Relaxed structures from a DFT study of the reaction HfCl4 → HfCl3* + Cl* (dissociative adsorption) on W(110), with half a layer of O in threefold hollows (2×1)

They can include metastable forms and reference structures, such as a clean host or a free molecule. Learned potentials proposed many of the starting structures, and made any amorphous part.

A slab (O8W64), relaxed in r2SCAN+rVV10 with the first 32 atoms held:
72
Lattice="10.9511 0 0 -3.6504 10.3248 0 0 0 25" pbc="T T F"
W 0.913 1.291 6
W 3.65 1.291 6
W 6.388 1.291 6
W 9.126 1.291 6
W 0 3.872 6
W 2.738 3.872 6
W 5.475 3.872 6
W 8.213 3.872 6
W -0.913 6.453 6
W 1.825 6.453 6
W 4.563 6.453 6
W 7.301 6.453 6
W -1.825 9.034 6
W 0.913 9.034 6
W 3.65 9.034 6
W 6.388 9.034 6
W 0 0 8.235
W 2.738 0 8.235
W 5.476 0 8.235
W 8.213 0 8.235
W -0.913 2.581 8.235
W 1.825 2.581 8.235
W 4.563 2.581 8.235
W 7.301 2.581 8.235
W -1.825 5.162 8.235
W 0.913 5.162 8.235
W 3.65 5.162 8.235
W 6.388 5.162 8.235
W -2.738 7.744 8.235
W 0 7.744 8.235
W 2.738 7.744 8.235
W 5.475 7.744 8.235
W 0.902 1.3 10.499
W 3.632 1.302 10.461
W 6.378 1.3 10.5
W 9.107 1.302 10.461
W -0.009 3.882 10.499
W 2.72 3.883 10.462
W 5.466 3.882 10.499
W 8.195 3.883 10.461
W -0.923 6.463 10.5
W 1.806 6.465 10.462
W 4.553 6.463 10.5
W 7.282 6.465 10.462
W -1.834 9.044 10.499
W 0.895 9.045 10.461
W 3.641 9.044 10.5
W 6.37 9.046 10.461
W 5.377 0.085 12.664
W 10.852 0.085 12.662
W 1.839 2.558 12.715
W 7.315 2.558 12.716
W 4.463 2.665 12.662
W 9.939 2.666 12.662
W 0.928 5.139 12.718
W 6.403 5.139 12.718
W 3.551 5.247 12.664
W 9.028 5.247 12.664
W 0.015 7.721 12.717
W 5.491 7.72 12.716
W 2.639 7.828 12.664
W 8.114 7.827 12.663
W -0.897 10.301 12.718
W 4.579 10.302 12.718
O 1.333 0.91 13.855
O 6.809 0.91 13.856
O 0.42 3.491 13.854
O 5.895 3.49 13.855
O -0.49 6.074 13.856
O 4.984 6.074 13.855
O -1.405 8.653 13.857
O 4.072 8.653 13.857

A slab (Cl4HfO8W64), relaxed in r2SCAN+rVV10 with the first 32 atoms held:
77
Lattice="10.9511 0 0 -3.6504 10.3248 0 0 0 25" pbc="T T F"
W 0.913 1.291 6
W 3.65 1.291 6
W 6.388 1.291 6
W 9.126 1.291 6
W 0 3.872 6
W 2.738 3.872 6
W 5.475 3.872 6
W 8.213 3.872 6
W -0.913 6.453 6
W 1.825 6.453 6
W 4.563 6.453 6
W 7.301 6.453 6
W -1.825 9.034 6
W 0.913 9.034 6
W 3.65 9.034 6
W 6.388 9.034 6
W 0 0 8.235
W 2.738 0 8.235
W 5.476 0 8.235
W 8.213 0 8.235
W -0.913 2.581 8.235
W 1.825 2.581 8.235
W 4.563 2.581 8.235
W 7.301 2.581 8.235
W -1.825 5.162 8.235
W 0.913 5.162 8.235
W 3.65 5.162 8.235
W 6.388 5.162 8.235
W -2.738 7.744 8.235
W 0 7.744 8.235
W 2.738 7.744 8.235
W 5.475 7.744 8.235
W 2.728 3.894 10.443
W 0.898 1.314 10.517
W 3.636 1.299 10.45
W 6.382 1.29 10.493
W 9.121 1.293 10.478
W 0 3.889 10.497
W 5.475 3.875 10.495
W 8.202 3.877 10.466
W -0.927 6.465 10.5
W 1.808 6.471 10.453
W 4.555 6.462 10.497
W 7.284 6.461 10.457
W 0.89 9.039 10.451
W 3.642 9.04 10.494
W 6.377 9.049 10.478
W -1.849 9.055 10.513
W 5.352 0.071 12.649
W 1.876 2.581 12.662
W 7.308 2.552 12.725
W 9.931 2.631 12.688
W 4.471 2.673 12.654
W 0.917 5.135 12.696
W 6.403 5.135 12.708
W 3.555 5.245 12.656
W 9.032 5.26 12.657
W 0.012 7.717 12.715
W 5.49 7.702 12.703
W 2.629 7.812 12.66
W 8.113 7.808 12.667
W -0.896 10.293 12.707
W 4.528 10.271 12.702
W 10.794 0.061 12.805
O 6.783 0.863 13.849
O 4.984 6.057 13.845
O 4.061 8.622 13.844
O 5.888 3.492 13.85
O -0.47 6.074 13.852
O -1.402 8.638 13.857
O 1.503 0.946 13.959
O 0.564 3.497 13.983
Cl 8.879 2.982 14.973
Cl 6.65 10.067 15.294
Hf 0.417 2.022 15.442
Cl 2.653 2.654 16.027
Cl -0.256 2.214 17.679

A slab (Cl4HfO8W64), relaxed in r2SCAN+rVV10 with the first 32 atoms held:
77
Lattice="10.9511 0 0 -3.6504 10.3248 0 0 0 25" pbc="T T F"
W 0.913 1.291 6
W 3.65 1.291 6
W 6.388 1.291 6
W 9.126 1.291 6
W 0 3.872 6
W 2.738 3.872 6
W 5.475 3.872 6
W 8.213 3.872 6
W -0.913 6.453 6
W 1.825 6.453 6
W 4.563 6.453 6
W 7.301 6.453 6
W -1.825 9.034 6
W 0.913 9.034 6
W 3.65 9.034 6
W 6.388 9.034 6
W 0 0 8.235
W 2.738 0 8.235
W 5.476 0 8.235
W 8.213 0 8.235
W -0.913 2.581 8.235
W 1.825 2.581 8.235
W 4.563 2.581 8.235
W 7.301 2.581 8.235
W -1.825 5.162 8.235
W 0.913 5.162 8.235
W 3.65 5.162 8.235
W 6.388 5.162 8.235
W -2.738 7.744 8.235
W 0 7.744 8.235
W 2.738 7.744 8.235
W 5.475 7.744 8.235
W 2.736 3.89 10.446
W 0.894 1.296 10.508
W 3.638 1.3 10.453
W 6.369 1.308 10.494
W 9.116 1.306 10.472
W -0.005 3.887 10.5
W 5.469 3.882 10.508
W 8.205 3.882 10.462
W -0.922 6.462 10.502
W 1.806 6.471 10.451
W 4.556 6.465 10.497
W 7.287 6.47 10.462
W -1.848 9.05 10.511
W 0.892 9.042 10.453
W 3.64 9.039 10.492
W 6.375 9.046 10.473
W 1.829 2.57 12.608
W 3.563 5.268 12.639
W 10.827 0.044 12.727
W 5.346 0.081 12.652
W 4.447 2.65 12.739
W 7.285 2.554 12.689
W 9.885 2.648 12.702
W 0.933 5.138 12.701
W 6.418 5.142 12.712
W 9.046 5.222 12.67
W 0.013 7.708 12.717
W 5.492 7.719 12.72
W 2.633 7.821 12.662
W 8.113 7.831 12.679
W -0.889 10.3 12.701
W 4.533 10.278 12.678
O 6.8 0.894 13.836
O 4.991 6.063 13.846
O 1.464 0.949 13.949
O 5.958 3.512 13.866
O -0.472 6.061 13.858
O -1.388 8.649 13.856
O 4.059 8.634 13.853
O 0.579 3.456 13.969
Cl 9.771 1.226 14.967
Cl 3.456 2.912 15.366
Hf 1.14 2.19 15.69
Cl 1.51 0.413 17.14
Cl 0.263 3.808 17.109

A slab (Cl4HfO8W64), relaxed in r2SCAN+rVV10 with the first 32 atoms held:
77
Lattice="10.9511 0 0 -3.6504 10.3248 0 0 0 25" pbc="T T F"
W 0.913 1.291 6
W 3.65 1.291 6
W 6.388 1.291 6
W 9.126 1.291 6
W 0 3.872 6
W 2.738 3.872 6
W 5.475 3.872 6
W 8.213 3.872 6
W -0.913 6.453 6
W 1.825 6.453 6
W 4.563 6.453 6
W 7.301 6.453 6
W -1.825 9.034 6
W 0.913 9.034 6
W 3.65 9.034 6
W 6.388 9.034 6
W 0 0 8.235
W 2.738 0 8.235
W 5.476 0 8.235
W 8.213 0 8.235
W -0.913 2.581 8.235
W 1.825 2.581 8.235
W 4.563 2.581 8.235
W 7.301 2.581 8.235
W -1.825 5.162 8.235
W 0.913 5.162 8.235
W 3.65 5.162 8.235
W 6.388 5.162 8.235
W -2.738 7.744 8.235
W 0 7.744 8.235
W 2.738 7.744 8.235
W 5.475 7.744 8.235
W 1.809 6.463 10.45
W 0.896 9.048 10.45
W 0.904 1.301 10.502
W 3.636 1.308 10.462
W 6.377 1.303 10.5
W 9.105 1.3 10.462
W -0.007 3.879 10.5
W 2.72 3.882 10.458
W 5.466 3.884 10.505
W 8.195 3.883 10.463
W -0.933 6.469 10.502
W 4.553 6.455 10.492
W 7.283 6.465 10.468
W -1.832 9.044 10.506
W 3.65 9.041 10.5
W 6.382 9.046 10.468
W 3.535 5.249 12.648
W 2.621 7.838 12.63
W 5.388 0.083 12.658
W 10.847 0.114 12.663
W 1.847 2.558 12.717
W 7.316 2.561 12.725
W 9.938 2.645 12.674
W 4.464 2.675 12.668
W 0.924 5.125 12.706
W 6.389 5.143 12.723
W 9.009 5.246 12.663
W 0.025 7.717 12.695
W 5.496 7.763 12.698
W 8.137 7.777 12.725
W -0.893 10.299 12.702
W 4.558 10.313 12.715
O 0.41 3.485 13.849
O -0.48 6.06 13.842
O 1.355 0.915 13.852
O 6.816 0.915 13.864
O 5.899 3.497 13.858
O -1.314 8.666 13.862
O 4.986 6.085 13.958
O 4.077 8.56 13.98
Cl 6.947 8.268 14.896
Hf 4.474 7.286 15.726
Cl 2.286 6.478 15.949
Cl 5.692 5.786 17.023
Cl 4.445 9.187 17.067

A slab (Cl4HfO8W64), relaxed in r2SCAN+rVV10 with the first 32 atoms held:
77
Lattice="10.9511 0 0 -3.6504 10.3248 0 0 0 25" pbc="T T F"
W 0.913 1.291 6
W 3.65 1.291 6
W 6.388 1.291 6
W 9.126 1.291 6
W 0 3.872 6
W 2.738 3.872 6
W 5.476 3.872 6
W 8.213 3.872 6
W -0.913 6.453 6
W 1.825 6.453 6
W 4.563 6.453 6
W 7.301 6.453 6
W -1.825 9.034 6
W 0.913 9.034 6
W 3.65 9.034 6
W 6.388 9.034 6
W 0 0 8.235
W 2.738 0 8.235
W 5.476 0 8.235
W 8.213 0 8.235
W -0.913 2.581 8.235
W 1.825 2.581 8.235
W 4.563 2.581 8.235
W 7.301 2.581 8.235
W -1.825 5.162 8.235
W 0.913 5.162 8.235
W 3.65 5.162 8.235
W 6.388 5.162 8.235
W -2.738 7.744 8.235
W 0 7.744 8.235
W 2.738 7.744 8.235
W 5.476 7.744 8.235
W 9.112 1.299 10.449
W 8.203 3.893 10.442
W 0.906 1.29 10.49
W 3.645 1.294 10.478
W 6.374 1.313 10.515
W 0 3.874 10.494
W 2.726 3.877 10.466
W 5.475 3.889 10.497
W -0.921 6.463 10.496
W 1.808 6.461 10.457
W 4.548 6.464 10.501
W 7.284 6.471 10.454
W -1.833 9.04 10.494
W 0.902 9.05 10.479
W 6.365 9.039 10.45
W 3.628 9.055 10.512
W 10.828 0.075 12.647
W 1.833 2.556 12.726
W 4.461 2.631 12.684
W 7.351 2.581 12.661
W 9.947 2.674 12.652
W 0.926 5.138 12.706
W 6.392 5.135 12.697
W 9.03 5.246 12.655
W 3.555 5.26 12.66
W 0.014 7.704 12.703
W 5.487 7.717 12.715
W 2.637 7.808 12.667
W 8.104 7.813 12.66
W -0.947 10.273 12.703
W 4.58 10.294 12.706
W 5.32 0.064 12.805
O 0.407 3.495 13.848
O -0.492 6.06 13.845
O -1.415 8.624 13.844
O 1.308 0.862 13.85
O 5.006 6.077 13.854
O 4.073 8.64 13.856
O 6.979 0.948 13.957
O 6.043 3.496 13.991
Cl 3.371 3.009 14.939
Cl 1.17 10.081 15.303
Hf 5.893 2.027 15.447
Cl 8.122 2.603 16.072
Cl 5.16 2.286 17.658

A slab (Cl4HfO8W64), relaxed in r2SCAN+rVV10 with the first 32 atoms held:
77
Lattice="10.9511 0 0 -3.6504 10.3248 0 0 0 25" pbc="T T F"
W 0.913 1.291 6
W 3.65 1.291 6
W 6.388 1.291 6
W 9.126 1.291 6
W 0 3.872 6
W 2.738 3.872 6
W 5.475 3.872 6
W 8.213 3.872 6
W -0.913 6.453 6
W 1.825 6.453 6
W 4.563 6.453 6
W 7.301 6.453 6
W -1.825 9.034 6
W 0.913 9.034 6
W 3.65 9.034 6
W 6.388 9.034 6
W 0 0 8.235
W 2.738 0 8.235
W 5.476 0 8.235
W 8.213 0 8.235
W -0.913 2.581 8.235
W 1.825 2.581 8.235
W 4.563 2.581 8.235
W 7.301 2.581 8.235
W -1.825 5.162 8.235
W 0.913 5.162 8.235
W 3.65 5.162 8.235
W 6.388 5.162 8.235
W -2.738 7.744 8.235
W 0 7.744 8.235
W 2.738 7.744 8.235
W 5.475 7.744 8.235
W 2.724 3.872 10.445
W 0.908 1.302 10.497
W 3.652 1.29 10.457
W 6.386 1.295 10.493
W 9.11 1.317 10.459
W -0.011 3.882 10.512
W 5.469 3.881 10.495
W 8.201 3.892 10.477
W -0.921 6.459 10.487
W 1.814 6.461 10.46
W 4.543 6.468 10.505
W 7.27 6.463 10.458
W -1.825 9.035 10.486
W 0.909 9.046 10.452
W 3.641 9.049 10.527
W 6.37 9.048 10.458
W 10.88 0.128 12.636
W 4.485 2.665 12.634
W 8.079 7.8 12.642
W 5.404 -0.001 12.705
W 8.263 0.021 12.672
W 1.881 2.546 12.692
W 7.297 2.604 12.725
W 9.99 2.626 12.709
W 0.919 5.09 12.688
W 3.548 5.227 12.653
W 6.347 5.188 12.707
W 8.983 5.251 12.698
W -0.024 7.67 12.675
W 2.535 7.763 12.712
W -0.877 10.279 12.705
W 5.502 7.79 12.777
O 1.376 0.876 13.844
O 5.867 3.532 13.846
O -0.448 6.066 13.849
O -1.431 8.593 13.815
O 0.54 3.466 13.867
O 4.94 6.106 13.868
O 6.988 0.949 14.022
O 4.815 8.98 14.328
Cl 8.768 3.512 14.681
Cl 4.446 0.157 15.153
Cl 2.375 7.367 15.267
Hf 3.229 9.653 15.283
Cl 3.818 10.291 17.447

A slab (Cl4HfO8W64), relaxed in r2SCAN+rVV10 with the first 32 atoms held:
77
Lattice="10.9511 0 0 -3.6504 10.3248 0 0 0 25" pbc="T T F"
W 0.913 1.291 6
W 3.65 1.291 6
W 6.388 1.291 6
W 9.126 1.291 6
W 0 3.872 6
W 2.738 3.872 6
W 5.475 3.872 6
W 8.213 3.872 6
W -0.913 6.453 6
W 1.825 6.453 6
W 4.563 6.453 6
W 7.301 6.453 6
W -1.825 9.034 6
W 0.913 9.034 6
W 3.65 9.034 6
W 6.388 9.034 6
W 0 0 8.235
W 2.738 0 8.235
W 5.476 0 8.235
W 8.213 0 8.235
W -0.913 2.581 8.235
W 1.825 2.581 8.235
W 4.563 2.581 8.235
W 7.301 2.581 8.235
W -1.825 5.162 8.235
W 0.913 5.162 8.235
W 3.65 5.162 8.235
W 6.388 5.162 8.235
W -2.738 7.744 8.235
W 0 7.744 8.235
W 2.738 7.744 8.235
W 5.475 7.744 8.235
W 7.284 6.467 10.45
W 0.899 1.306 10.525
W 3.634 1.3 10.463
W 6.374 1.296 10.495
W 9.125 1.293 10.457
W 0.004 3.887 10.494
W 2.735 3.894 10.465
W 5.469 3.882 10.506
W 8.206 3.877 10.451
W -0.927 6.468 10.495
W 1.811 6.466 10.456
W 4.56 6.466 10.499
W 0.889 9.042 10.457
W 3.643 9.036 10.489
W -1.846 9.054 10.512
W 6.381 9.051 10.465
W 9.028 5.259 12.63
W 5.339 0.08 12.659
W 7.325 2.538 12.677
W 1.852 2.597 12.676
W 4.502 2.631 12.703
W 9.925 2.627 12.692
W 6.412 5.131 12.695
W 0.883 5.156 12.688
W 3.529 5.263 12.701
W 0.007 7.729 12.717
W 5.484 7.685 12.689
W 2.63 7.788 12.662
W 8.114 7.817 12.664
W -0.899 10.314 12.728
W 4.536 10.254 12.685
W 10.762 0.03 12.758
O 6.802 0.856 13.832
O 6.019 3.482 13.845
O -0.494 6.081 13.849
O 4.051 8.614 13.836
O 5.048 6.084 13.864
O -1.416 8.646 13.863
O 0.535 3.519 13.998
O 1.679 1.01 14.126
Cl 3.388 3.565 14.723
Cl 8.934 2.827 15.177
Hf 0.31 1.916 15.277
Cl 6.664 9.983 15.325
Cl 1.009 2.44 17.438

A slab (Cl4HfO8W64), relaxed in r2SCAN+rVV10 with the first 32 atoms held:
77
Lattice="10.9511 0 0 -3.6504 10.3248 0 0 0 25" pbc="T T F"
W 0.913 1.291 6
W 3.65 1.291 6
W 6.388 1.291 6
W 9.126 1.291 6
W 0 3.872 6
W 2.738 3.872 6
W 5.476 3.872 6
W 8.213 3.872 6
W -0.913 6.453 6
W 1.825 6.453 6
W 4.563 6.453 6
W 7.301 6.453 6
W -1.825 9.034 6
W 0.913 9.034 6
W 3.65 9.034 6
W 6.388 9.034 6
W 0 0 8.235
W 2.738 0 8.235
W 5.476 0 8.235
W 8.213 0 8.235
W -0.913 2.581 8.235
W 1.825 2.581 8.235
W 4.563 2.581 8.235
W 7.301 2.581 8.235
W -1.825 5.162 8.235
W 0.913 5.162 8.235
W 3.65 5.162 8.235
W 6.388 5.162 8.235
W -2.738 7.744 8.235
W 0 7.744 8.235
W 2.738 7.744 8.235
W 5.476 7.744 8.235
W 9.114 1.309 10.434
W 8.196 3.887 10.45
W 6.37 9.047 10.447
W 0.904 1.291 10.481
W 3.631 1.305 10.464
W 6.377 1.315 10.492
W -0.001 3.878 10.491
W 2.727 3.88 10.483
W 5.454 3.887 10.515
W -0.919 6.461 10.494
W 1.82 6.468 10.479
W 4.544 6.478 10.519
W 7.28 6.466 10.456
W -1.83 9.039 10.493
W 0.906 9.038 10.468
W 3.643 9.046 10.509
W 5.368 0.088 12.623
W 10.865 0.105 12.634
W 9.004 5.233 12.649
W 7.316 2.542 12.686
W 1.815 2.563 12.728
W 4.503 2.61 12.725
W 9.936 2.663 12.653
W 0.88 5.14 12.69
W 6.396 5.126 12.708
W 3.523 5.24 12.703
W -0.028 7.705 12.707
W 5.494 7.714 12.711
W 8.089 7.831 12.658
W -0.895 10.296 12.717
W 4.605 10.318 12.667
W 2.583 7.784 12.781
O 0.37 3.5 13.843
O -0.524 6.062 13.844
O -1.417 8.643 13.846
O 1.339 0.87 13.866
O 6.005 3.486 13.865
O 5.031 6.085 13.867
O 6.898 0.849 14.024
O 4.252 8.721 13.975
Cl 3.265 3.452 14.69
Cl 2.151 7.331 15.339
Hf 2.957 9.672 15.386
Cl 4.635 0.214 16.313
Cl 4.664 10.073 16.912
